Relaxed structures from a DFT study of Mn on Ni's site at the 1/2⟨110⟩ edge dislocation in Ni (Fm-3m)

They can include metastable forms and reference structures, such as a clean host or a free molecule. Learned potentials proposed many of the starting structures, and made any amorphous part.

The defect in the dipole's cell (MnNi743, net moment 471.8 μB), relaxed in RPBE with the first 506 atoms held:
744
Lattice="39.1815 0 0 0.065 24.6281 2.177 0 0 8.7077" pbc="T T T"
Ni 5.108 1.244 0.644
Ni 7.734 1.296 0.631
Ni 10.379 1.299 0.629
Ni 13.014 1.258 0.639
Ni 28.683 6.847 0.636
Ni 23.668 6.92 0.636
Ni 26.174 6.865 0.636
Ni 31.193 6.863 0.636
Ni 33.701 6.915 0.635
Ni 21.172 7.009 0.636
Ni 36.202 7.001 0.634
Ni 18.698 7.128 0.649
Ni 38.684 7.111 0.64
Ni 20.858 0.911 0.698
Ni 18.248 1.038 0.679
Ni 2.495 1.144 0.663
Ni 15.633 1.165 0.658
Ni 1.95 7.242 0.672
Ni 16.267 7.271 0.694
Ni 4.35 7.377 0.751
Ni 13.881 7.39 0.792
Ni 6.726 7.414 0.866
Ni 9.112 7.386 0.933
Ni 11.504 7.396 0.901
Ni 17.029 3.124 1.344
Ni 3.725 3.226 1.322
Ni 14.4 3.247 1.309
Ni 6.372 3.305 1.284
Ni 9.052 3.316 1.261
Ni 11.738 3.307 1.273
Ni 24.807 2.797 1.403
Ni 22.227 2.881 1.39
Ni 19.637 2.994 1.37
Ni 37.691 2.981 1.375
Ni 1.107 3.103 1.352
Ni 24.971 8.947 1.364
Ni 27.45 8.913 1.356
Ni 29.931 8.911 1.356
Ni 32.411 8.943 1.363
Ni 22.498 9.021 1.375
Ni 34.887 9.013 1.372
Ni 20.04 9.131 1.393
Ni 37.35 9.117 1.386
Ni 0.614 9.246 1.412
Ni 17.6 9.268 1.424
Ni 20.211 15.354 1.45
Ni 3.046 9.382 1.454
Ni 15.171 9.404 1.471
Ni 5.475 9.473 1.51
Ni 12.743 9.474 1.529
Ni 17.768 15.489 1.479
Ni 2.919 15.581 1.495
Ni 15.308 15.595 1.495
Ni 5.393 15.655 1.505
Ni 7.874 15.692 1.512
Ni 10.355 15.694 1.513
Ni 12.835 15.663 1.506
Ni 7.901 9.487 1.557
Ni 10.321 9.48 1.565
Ni 7.706 5.32 1.839
Ni 10.4 5.315 1.826
Ni 4.979 5.29 1.928
Ni 13.115 5.297 1.888
Ni 18.449 5.08 2.047
Ni 2.304 5.186 2.016
Ni 15.824 5.208 1.991
Ni 26.131 4.813 2.101
Ni 28.675 4.793 2.104
Ni 31.219 4.811 2.102
Ni 23.583 4.872 2.093
Ni 33.765 4.868 2.095
Ni 21.026 4.964 2.076
Ni 36.318 4.956 2.081
Ni 38.884 5.065 2.058
Ni 23.775 11.042 2.103
Ni 21.322 11.14 2.126
Ni 38.519 11.255 2.146
Ni 6.521 23.87 2.143
Ni 9.123 23.899 2.14
Ni 11.729 23.88 2.143
Ni 18.88 11.273 2.152
Ni 1.777 11.389 2.175
Ni 16.441 11.41 2.183
Ni 4.22 11.498 2.208
Ni 13.998 11.509 2.219
Ni 6.668 11.551 2.242
Ni 21.547 17.353 2.184
Ni 19.109 17.493 2.223
Ni 16.632 17.608 2.233
Ni 4.101 17.68 2.233
Ni 6.608 17.737 2.232
Ni 11.627 17.743 2.233
Ni 14.134 17.693 2.233
Ni 9.118 17.758 2.233
Ni 22.154 23.455 2.208
Ni 19.539 23.582 2.188
Ni 1.325 23.69 2.171
Ni 16.931 23.709 2.169
Ni 3.924 23.797 2.155
Ni 14.329 23.814 2.152
Ni 9.111 11.559 2.261
Ni 11.552 11.55 2.251
Ni 1.19 1.083 2.85
Ni 16.941 1.103 2.846
Ni 3.801 1.199 2.83
Ni 14.324 1.217 2.825
Ni 6.419 1.277 2.813
Ni 9.055 1.302 2.806
Ni 11.7 1.285 2.81
Ni 29.938 6.85 2.813
Ni 24.92 6.888 2.813
Ni 27.428 6.852 2.813
Ni 32.447 6.885 2.813
Ni 22.418 6.961 2.812
Ni 34.953 6.954 2.812
Ni 19.931 7.065 2.817
Ni 37.446 7.053 2.812
Ni 0.732 7.174 2.829
Ni 17.476 7.196 2.843
Ni 22.589 13.151 2.85
Ni 22.16 0.853 2.884
Ni 19.554 0.973 2.865
Ni 3.156 7.313 2.882
Ni 15.07 7.342 2.914
Ni 20.15 13.279 2.883
Ni 0.512 13.399 2.909
Ni 17.709 13.417 2.911
Ni 2.961 13.516 2.931
Ni 15.26 13.531 2.935
Ni 5.305 19.762 2.947
Ni 7.85 19.805 2.942
Ni 10.393 19.809 2.942
Ni 12.938 19.773 2.947
Ni 5.539 7.412 2.986
Ni 12.693 7.405 3.028
Ni 5.42 13.593 2.951
Ni 7.882 13.627 2.967
Ni 10.342 13.628 2.97
Ni 12.802 13.6 2.956
Ni 20.642 19.477 3.014
Ni 18.051 19.599 2.978
Ni 2.755 19.685 2.958
Ni 15.489 19.701 2.958
Ni 7.917 7.398 3.088
Ni 10.31 7.385 3.107
Ni 7.709 3.316 3.446
Ni 10.396 3.313 3.439
Ni 38.988 3.041 3.541
Ni 18.335 3.058 3.535
Ni 2.413 3.166 3.515
Ni 15.718 3.189 3.505
Ni 5.044 3.275 3.48
Ni 13.074 3.287 3.467
Ni 26.21 8.926 3.536
Ni 28.69 8.908 3.532
Ni 31.171 8.923 3.536
Ni 23.733 8.979 3.546
Ni 33.65 8.973 3.544
Ni 23.518 2.835 3.574
Ni 20.934 2.935 3.558
Ni 21.267 9.072 3.56
Ni 36.121 9.061 3.555
Ni 18.818 9.197 3.583
Ni 38.576 9.179 3.574
Ni 1.832 9.315 3.608
Ni 16.385 9.34 3.623
Ni 21.427 15.282 3.606
Ni 18.992 15.424 3.644
Ni 3.975 21.765 3.647
Ni 6.55 21.832 3.638
Ni 11.697 21.841 3.638
Ni 14.274 21.78 3.647
Ni 9.123 21.859 3.636
Ni 4.26 9.437 3.658
Ni 13.957 9.45 3.677
Ni 6.689 9.487 3.714
Ni 9.111 9.482 3.743
Ni 11.531 9.481 3.729
Ni 1.686 15.53 3.666
Ni 16.54 15.546 3.665
Ni 4.155 15.623 3.677
Ni 14.072 15.634 3.678
Ni 6.633 15.678 3.686
Ni 9.115 15.697 3.69
Ni 11.595 15.683 3.687
Ni 19.453 21.563 3.685
Ni 16.857 21.684 3.663
Ni 9.055 5.318 4.001
Ni 11.751 5.312 4.023
Ni 6.346 5.315 4.052
Ni 14.48 5.262 4.12
Ni 19.742 5.019 4.241
Ni 37.598 5.008 4.248
Ni 0.997 5.125 4.218
Ni 17.145 5.144 4.201
Ni 3.63 5.245 4.156
Ni 24.858 4.838 4.275
Ni 27.404 4.798 4.28
Ni 29.947 4.797 4.28
Ni 32.491 4.835 4.277
Ni 22.306 4.915 4.263
Ni 35.04 4.909 4.266
Ni 25.005 11.011 4.269
Ni 22.548 11.086 4.291
Ni 20.1 11.204 4.315
Ni 0.557 11.322 4.337
Ni 17.661 11.343 4.344
Ni 2.625 23.747 4.339
Ni 5.222 23.839 4.325
Ni 15.63 23.765 4.337
Ni 7.821 23.89 4.318
Ni 10.426 23.895 4.318
Ni 13.029 23.852 4.323
Ni 2.998 11.449 4.368
Ni 5.444 11.532 4.402
Ni 12.774 11.536 4.413
Ni 15.22 11.467 4.377
Ni 7.89 11.559 4.431
Ni 10.331 11.557 4.436
Ni 20.335 17.426 4.386
Ni 2.849 17.64 4.411
Ni 17.874 17.554 4.407
Ni 5.354 17.713 4.409
Ni 12.881 17.723 4.41
Ni 15.385 17.654 4.41
Ni 7.863 17.752 4.409
Ni 10.373 17.755 4.41
Ni 20.846 23.517 4.375
Ni 18.234 23.647 4.355
Ni 18.248 1.038 5.032
Ni 2.495 1.144 5.017
Ni 5.109 1.244 4.998
Ni 15.633 1.165 5.012
Ni 7.734 1.296 4.985
Ni 10.379 1.299 4.983
Ni 13.014 1.258 4.993
Ni 28.683 6.847 4.99
Ni 23.668 6.92 4.989
Ni 26.174 6.865 4.99
Ni 31.193 6.863 4.99
Ni 33.701 6.915 4.989
Ni 21.172 7.009 4.99
Ni 36.202 7.001 4.988
Ni 18.698 7.128 5.003
Ni 38.684 7.111 4.994
Ni 1.95 7.242 5.026
Ni 16.267 7.271 5.048
Ni 21.369 13.211 5.044
Ni 20.858 0.911 5.052
Ni 4.35 7.376 5.105
Ni 13.881 7.39 5.146
Ni 18.93 13.349 5.075
Ni 1.735 13.461 5.097
Ni 16.486 13.479 5.1
Ni 4.189 13.56 5.118
Ni 6.651 13.615 5.137
Ni 9.112 13.63 5.148
Ni 11.572 13.618 5.142
Ni 14.032 13.571 5.123
Ni 4.031 19.727 5.128
Ni 14.212 19.741 5.128
Ni 16.768 19.653 5.144
Ni 6.578 19.788 5.12
Ni 9.122 19.812 5.119
Ni 11.665 19.796 5.121
Ni 6.726 7.414 5.22
Ni 19.341 19.54 5.171
Ni 9.112 7.386 5.287
Ni 11.504 7.395 5.255
Ni 6.372 3.305 5.638
Ni 9.051 3.316 5.615
Ni 11.738 3.307 5.626
Ni 22.227 2.881 5.744
Ni 19.637 2.994 5.724
Ni 37.691 2.981 5.728
Ni 1.107 3.103 5.706
Ni 17.029 3.124 5.698
Ni 3.725 3.226 5.675
Ni 14.4 3.247 5.663
Ni 24.971 8.947 5.717
Ni 27.45 8.913 5.71
Ni 29.931 8.911 5.71
Ni 32.411 8.943 5.716
Ni 22.498 9.021 5.729
Ni 34.887 9.013 5.726
Ni 20.04 9.131 5.746
Ni 37.35 9.117 5.739
Ni 24.807 2.797 5.757
Ni 0.614 9.246 5.765
Ni 17.6 9.268 5.778
Ni 3.046 9.382 5.808
Ni 15.171 9.404 5.825
Ni 20.211 15.354 5.804
Ni 17.768 15.489 5.833
Ni 2.919 15.581 5.849
Ni 15.308 15.595 5.849
Ni 18.153 21.625 5.85
Ni 2.686 21.719 5.832
Ni 15.564 21.736 5.831
Ni 5.263 21.803 5.819
Ni 12.985 21.815 5.818
Ni 7.837 21.851 5.813
Ni 10.41 21.855 5.814
Ni 5.475 9.473 5.864
Ni 7.901 9.487 5.911
Ni 10.321 9.48 5.919
Ni 12.743 9.474 5.883
Ni 5.393 15.655 5.858
Ni 7.874 15.692 5.866
Ni 10.355 15.694 5.867
Ni 12.835 15.663 5.86
Ni 20.758 21.497 5.875
Ni 7.706 5.32 6.193
Ni 10.4 5.315 6.18
Ni 13.115 5.297 6.241
Ni 15.824 5.208 6.345
Ni 4.98 5.29 6.282
Ni 23.583 4.872 6.447
Ni 33.765 4.868 6.449
Ni 21.026 4.964 6.43
Ni 36.318 4.956 6.435
Ni 18.449 5.08 6.401
Ni 38.884 5.065 6.412
Ni 2.304 5.186 6.37
Ni 26.131 4.813 6.455
Ni 28.675 4.793 6.458
Ni 31.219 4.811 6.456
Ni 23.775 11.042 6.457
Ni 21.322 11.14 6.479
Ni 18.88 11.273 6.506
Ni 38.519 11.255 6.5
Ni 1.777 11.389 6.529
Ni 16.441 11.41 6.537
Ni 21.547 17.353 6.537
Ni 19.539 23.582 6.542
Ni 1.325 23.69 6.525
Ni 16.931 23.709 6.523
Ni 3.924 23.797 6.508
Ni 14.329 23.814 6.506
Ni 6.521 23.87 6.497
Ni 9.123 23.899 6.494
Ni 11.729 23.88 6.496
Ni 4.22 11.498 6.562
Ni 13.998 11.509 6.572
Ni 6.668 11.551 6.596
Ni 9.111 11.559 6.614
Ni 11.552 11.55 6.605
Ni 19.109 17.493 6.577
Ni 16.632 17.608 6.587
Ni 4.101 17.68 6.587
Ni 6.608 17.737 6.586
Ni 11.627 17.743 6.587
Ni 14.134 17.693 6.587
Ni 9.118 17.758 6.587
Ni 22.154 23.455 6.562
Ni 22.16 0.853 7.238
Ni 19.554 0.973 7.219
Ni 1.19 1.083 7.204
Ni 16.941 1.103 7.2
Ni 3.801 1.199 7.184
Ni 14.324 1.217 7.179
Ni 6.419 1.277 7.167
Ni 9.056 1.302 7.16
Ni 11.699 1.285 7.164
Ni 29.938 6.85 7.167
Ni 24.92 6.888 7.167
Ni 27.428 6.852 7.167
Ni 32.447 6.885 7.167
Ni 22.418 6.961 7.166
Ni 34.953 6.954 7.166
Ni 19.931 7.065 7.171
Ni 37.446 7.053 7.167
Ni 0.732 7.174 7.183
Ni 17.476 7.196 7.197
Ni 3.156 7.313 7.236
Ni 22.589 13.151 7.204
Ni 20.15 13.279 7.237
Ni 15.07 7.342 7.268
Ni 5.539 7.412 7.34
Ni 0.512 13.399 7.263
Ni 17.709 13.417 7.265
Ni 2.961 13.516 7.285
Ni 15.26 13.531 7.289
Ni 5.42 13.593 7.305
Ni 7.882 13.627 7.321
Ni 10.342 13.628 7.324
Ni 12.802 13.6 7.31
Ni 18.051 19.599 7.332
Ni 2.755 19.685 7.312
Ni 15.489 19.701 7.312
Ni 5.305 19.762 7.3
Ni 7.85 19.805 7.296
Ni 10.393 19.809 7.296
Ni 12.938 19.773 7.301
Ni 7.917 7.398 7.442
Ni 12.694 7.405 7.382
Ni 20.642 19.477 7.368
Ni 10.31 7.385 7.461
Ni 5.044 3.275 7.834
Ni 7.709 3.316 7.8
Ni 10.396 3.314 7.793
Ni 13.074 3.287 7.821
Ni 23.518 2.835 7.928
Ni 20.934 2.935 7.912
Ni 38.988 3.041 7.895
Ni 18.335 3.058 7.889
Ni 2.413 3.167 7.869
Ni 15.718 3.19 7.859
Ni 26.21 8.926 7.89
Ni 28.69 8.908 7.886
Ni 31.171 8.923 7.89
Ni 23.733 8.979 7.9
Ni 33.65 8.973 7.898
Ni 21.267 9.072 7.914
Ni 36.121 9.061 7.909
Ni 18.818 9.197 7.937
Ni 38.576 9.179 7.928
Ni 1.832 9.315 7.962
Ni 16.385 9.34 7.977
Ni 4.26 9.437 8.012
Ni 13.957 9.45 8.031
Ni 21.427 15.282 7.961
Ni 18.992 15.424 7.998
Ni 1.686 15.53 8.02
Ni 16.54 15.546 8.019
Ni 4.155 15.623 8.031
Ni 14.072 15.634 8.032
Ni 6.633 15.678 8.04
Ni 9.115 15.697 8.045
Ni 11.595 15.683 8.042
Ni 19.453 21.563 8.038
Ni 16.857 21.684 8.016
Ni 3.975 21.765 8.001
Ni 6.55 21.832 7.992
Ni 11.697 21.841 7.992
Ni 14.274 21.78 8.001
Ni 9.123 21.859 7.99
Ni 6.689 9.487 8.068
Ni 9.111 9.482 8.098
Ni 11.531 9.481 8.083
Ni 6.346 5.315 8.406
Ni 9.054 5.318 8.355
Ni 11.751 5.312 8.377
Ni 3.63 5.245 8.51
Ni 14.48 5.262 8.474
Ni 24.858 4.838 8.629
Ni 27.404 4.798 8.634
Ni 29.947 4.797 8.635
Ni 32.491 4.835 8.631
Ni 22.306 4.915 8.617
Ni 35.04 4.909 8.62
Ni 19.742 5.019 8.595
Ni 37.598 5.008 8.602
Ni 0.997 5.125 8.572
Ni 17.145 5.144 8.556
Ni 25.005 11.011 8.623
Ni 22.548 11.086 8.645
Ni 20.1 11.204 8.669
Ni 0.557 11.322 8.691
Ni 17.661 11.343 8.698
Ni 2.998 11.449 8.722
Ni 15.22 11.467 8.731
Ni 20.335 17.426 8.74
Ni 20.846 23.517 8.729
Ni 18.234 23.647 8.709
Ni 2.625 23.747 8.694
Ni 5.222 23.839 8.679
Ni 15.63 23.765 8.691
Ni 7.821 23.89 8.672
Ni 10.426 23.895 8.672
Ni 13.029 23.852 8.677
Ni 5.444 11.532 8.757
Ni 12.774 11.536 8.767
Ni 7.89 11.559 8.785
Ni 10.331 11.557 8.79
Ni 2.85 17.64 8.765
Ni 17.874 17.554 8.761
Ni 5.354 17.713 8.763
Ni 12.881 17.723 8.764
Ni 15.385 17.654 8.764
Ni 7.863 17.752 8.763
Ni 10.373 17.755 8.764
Ni 21.369 13.211 9.398
Ni 18.93 13.349 9.429
Ni 1.735 13.461 9.452
Ni 16.486 13.479 9.454
Ni 4.189 13.56 9.472
Ni 6.651 13.615 9.491
Ni 9.112 13.63 9.502
Ni 11.572 13.618 9.496
Ni 14.032 13.571 9.477
Ni 19.341 19.54 9.525
Ni 4.031 19.727 9.482
Ni 14.212 19.741 9.482
Ni 16.768 19.653 9.498
Ni 6.578 19.788 9.475
Ni 9.121 19.812 9.473
Ni 11.665 19.796 9.475
Ni 20.758 21.497 10.229
Ni 18.153 21.625 10.204
Ni 2.686 21.719 10.186
Ni 15.564 21.736 10.185
Ni 5.263 21.803 10.173
Ni 12.985 21.815 10.173
Ni 7.837 21.851 10.168
Ni 10.41 21.855 10.168
Ni 26.061 0.73 0.723
Ni 28.665 0.706 0.724
Ni 31.268 0.729 0.722
Ni 23.459 0.803 0.715
Ni 33.867 0.799 0.712
Ni 36.464 0.902 0.697
Ni 39.068 1.022 0.682
Ni 25.067 15.134 1.348
Ni 27.382 2.752 1.407
Ni 29.956 2.751 1.408
Ni 32.529 2.794 1.403
Ni 35.106 2.876 1.391
Ni 32.337 15.116 1.357
Ni 22.639 15.216 1.405
Ni 34.764 15.21 1.412
Ni 37.194 15.344 1.455
Ni 0.457 15.472 1.481
Ni 28.702 17.219 1.938
Ni 26.312 17.204 1.983
Ni 31.078 17.157 1.983
Ni 26.234 10.99 2.083
Ni 28.694 10.972 2.075
Ni 31.156 10.983 2.084
Ni 33.618 11.033 2.103
Ni 36.073 11.13 2.122
Ni 23.937 17.224 2.094
Ni 33.453 17.22 2.117
Ni 35.856 17.35 2.195
Ni 38.302 17.479 2.226
Ni 1.601 17.591 2.234
Ni 27.405 23.306 2.233
Ni 30.052 23.306 2.231
Ni 24.771 23.356 2.227
Ni 32.68 23.355 2.22
Ni 35.296 23.45 2.203
Ni 37.905 23.571 2.188
Ni 27.477 13.047 2.789
Ni 29.918 13.038 2.791
Ni 25.033 13.073 2.814
Ni 32.365 13.061 2.819
Ni 27.361 0.714 2.903
Ni 29.968 0.711 2.901
Ni 24.759 0.762 2.897
Ni 32.567 0.758 2.894
Ni 35.166 0.848 2.883
Ni 37.766 0.961 2.867
Ni 34.812 13.141 2.852
Ni 37.252 13.267 2.882
Ni 36.811 19.467 3.004
Ni 0.201 19.583 2.975
Ni 23.291 19.355 3.087
Ni 34.195 19.352 3.062
Ni 26.006 19.294 3.188
Ni 28.696 19.287 3.22
Mn 31.445 19.272 3.176
Ni 26.279 15.122 3.5
Ni 28.699 15.118 3.479
Ni 31.119 15.103 3.507
Ni 28.669 2.745 3.585
Ni 26.095 2.77 3.583
Ni 31.242 2.767 3.583
Ni 33.816 2.831 3.575
Ni 36.397 2.926 3.56
Ni 33.551 15.149 3.561
Ni 23.853 15.164 3.554
Ni 35.978 15.276 3.612
Ni 38.414 15.41 3.647
Ni 32.764 21.337 3.743
Ni 22.066 21.432 3.714
Ni 35.387 21.43 3.707
Ni 37.99 21.552 3.683
Ni 1.396 21.667 3.663
Ni 24.703 21.328 3.75
Ni 27.373 21.294 3.777
Ni 30.05 21.301 3.779
Ni 27.503 17.214 4.124
Ni 29.892 17.202 4.136
Ni 25.124 17.198 4.213
Ni 32.28 17.153 4.247
Ni 27.464 10.978 4.254
Ni 29.925 10.974 4.255
Ni 32.387 11.002 4.27
Ni 34.847 11.076 4.289
Ni 37.297 11.19 4.31
Ni 22.746 17.28 4.322
Ni 34.654 17.28 4.338
Ni 37.075 17.416 4.392
Ni 0.358 17.537 4.409
Ni 26.082 23.327 4.41
Ni 28.718 23.31 4.415
Ni 31.369 23.322 4.402
Ni 23.461 23.401 4.395
Ni 33.997 23.405 4.392
Ni 36.604 23.511 4.373
Ni 39.208 23.632 4.356
Ni 39.068 1.022 5.036
Ni 28.698 13.043 4.963
Ni 31.141 13.044 4.98
Ni 23.81 13.104 5.009
Ni 26.256 13.055 4.976
Ni 33.589 13.093 5.013
Ni 36.032 13.202 5.044
Ni 26.059 0.732 5.078
Ni 28.667 0.703 5.078
Ni 31.269 0.727 5.074
Ni 23.459 0.803 5.069
Ni 33.865 0.796 5.065
Ni 36.465 0.902 5.052
Ni 38.472 13.334 5.073
Ni 1.48 19.636 5.143
Ni 21.955 19.413 5.221
Ni 35.501 19.408 5.207
Ni 38.098 19.526 5.165
Ni 24.649 19.314 5.319
Ni 32.834 19.297 5.313
Ni 27.364 19.288 5.392
Ni 30.042 19.281 5.411
Ni 35.105 2.874 5.745
Ni 25.067 15.134 5.702
Ni 27.49 15.12 5.661
Ni 29.91 15.113 5.666
Ni 32.334 15.112 5.717
Ni 27.383 2.751 5.761
Ni 29.956 2.75 5.761
Ni 32.529 2.793 5.756
Ni 22.639 15.215 5.759
Ni 34.763 15.209 5.765
Ni 37.194 15.344 5.808
Ni 0.457 15.472 5.835
Ni 0.103 21.61 5.85
Ni 26.035 21.302 5.944
Ni 31.415 21.282 5.922
Ni 23.381 21.372 5.908
Ni 34.074 21.369 5.899
Ni 36.689 21.49 5.871
Ni 28.713 21.291 5.959
Ni 26.311 17.203 6.337
Ni 28.698 17.215 6.292
Ni 31.087 17.19 6.348
Ni 26.234 10.989 6.437
Ni 28.694 10.973 6.429
Ni 31.156 10.984 6.439
Ni 23.937 17.223 6.448
Ni 33.618 11.033 6.457
Ni 36.073 11.13 6.476
Ni 33.463 17.21 6.472
Ni 35.859 17.348 6.548
Ni 37.906 23.571 6.542
Ni 38.303 17.479 6.581
Ni 1.602 17.591 6.588
Ni 27.4 23.31 6.592
Ni 30.052 23.3 6.581
Ni 32.68 23.348 6.569
Ni 24.77 23.357 6.581
Ni 35.298 23.45 6.559
Ni 27.477 13.046 7.142
Ni 29.918 13.042 7.145
Ni 32.568 0.758 7.248
Ni 35.164 0.846 7.236
Ni 37.766 0.961 7.221
Ni 25.033 13.073 7.168
Ni 32.365 13.062 7.174
Ni 34.812 13.142 7.206
Ni 37.252 13.267 7.236
Ni 27.363 0.711 7.255
Ni 29.968 0.71 7.254
Ni 24.759 0.762 7.251
Ni 0.2 19.583 7.33
Ni 34.186 19.348 7.419
Ni 23.291 19.355 7.441
Ni 36.806 19.467 7.359
Ni 26.013 19.294 7.544
Ni 31.437 19.283 7.53
Ni 28.7 19.286 7.576
Ni 28.698 15.118 7.834
Ni 28.669 2.745 7.939
Ni 26.095 2.769 7.937
Ni 31.242 2.767 7.937
Ni 33.816 2.83 7.928
Ni 36.396 2.926 7.914
Ni 26.279 15.122 7.854
Ni 31.12 15.111 7.863
Ni 23.853 15.164 7.908
Ni 33.55 15.154 7.918
Ni 35.977 15.276 7.966
Ni 38.414 15.41 8
Ni 37.989 21.551 8.037
Ni 1.396 21.667 8.017
Ni 24.704 21.327 8.103
Ni 27.376 21.294 8.135
Ni 30.071 21.282 8.117
Ni 32.748 21.318 8.083
Ni 22.066 21.432 8.067
Ni 35.383 21.428 8.062
Ni 27.503 17.213 8.48
Ni 29.892 17.202 8.479
Ni 27.464 10.977 8.608
Ni 29.925 10.974 8.608
Ni 32.388 11.003 8.624
Ni 34.847 11.077 8.643
Ni 25.123 17.198 8.566
Ni 32.271 17.184 8.584
Ni 37.297 11.19 8.664
Ni 22.746 17.28 8.676
Ni 34.652 17.278 8.695
Ni 37.074 17.416 8.746
Ni 23.461 23.401 8.749
Ni 33.987 23.395 8.742
Ni 36.601 23.509 8.727
Ni 39.207 23.632 8.71
Ni 0.358 17.537 8.763
Ni 26.083 23.326 8.764
Ni 28.73 23.299 8.764
Ni 31.368 23.324 8.751
Ni 28.696 13.04 9.317
Ni 31.141 13.045 9.333
Ni 26.255 13.056 9.33
Ni 23.81 13.104 9.363
Ni 33.59 13.093 9.367
Ni 36.032 13.202 9.398
Ni 38.472 13.334 9.427
Ni 38.098 19.526 9.518
Ni 1.48 19.636 9.496
Ni 32.839 19.306 9.625
Ni 21.955 19.413 9.575
Ni 35.502 19.407 9.559
Ni 24.649 19.314 9.672
Ni 27.366 19.289 9.745
Ni 30.06 19.279 9.722
Ni 27.488 15.122 10.016
Ni 29.904 15.102 10.017
Ni 36.688 21.49 10.225
Ni 0.103 21.61 10.203
Ni 26.036 21.301 10.298
Ni 28.731 21.284 10.31
Ni 31.416 21.302 10.272
Ni 23.381 21.372 10.262
Ni 34.064 21.368 10.253
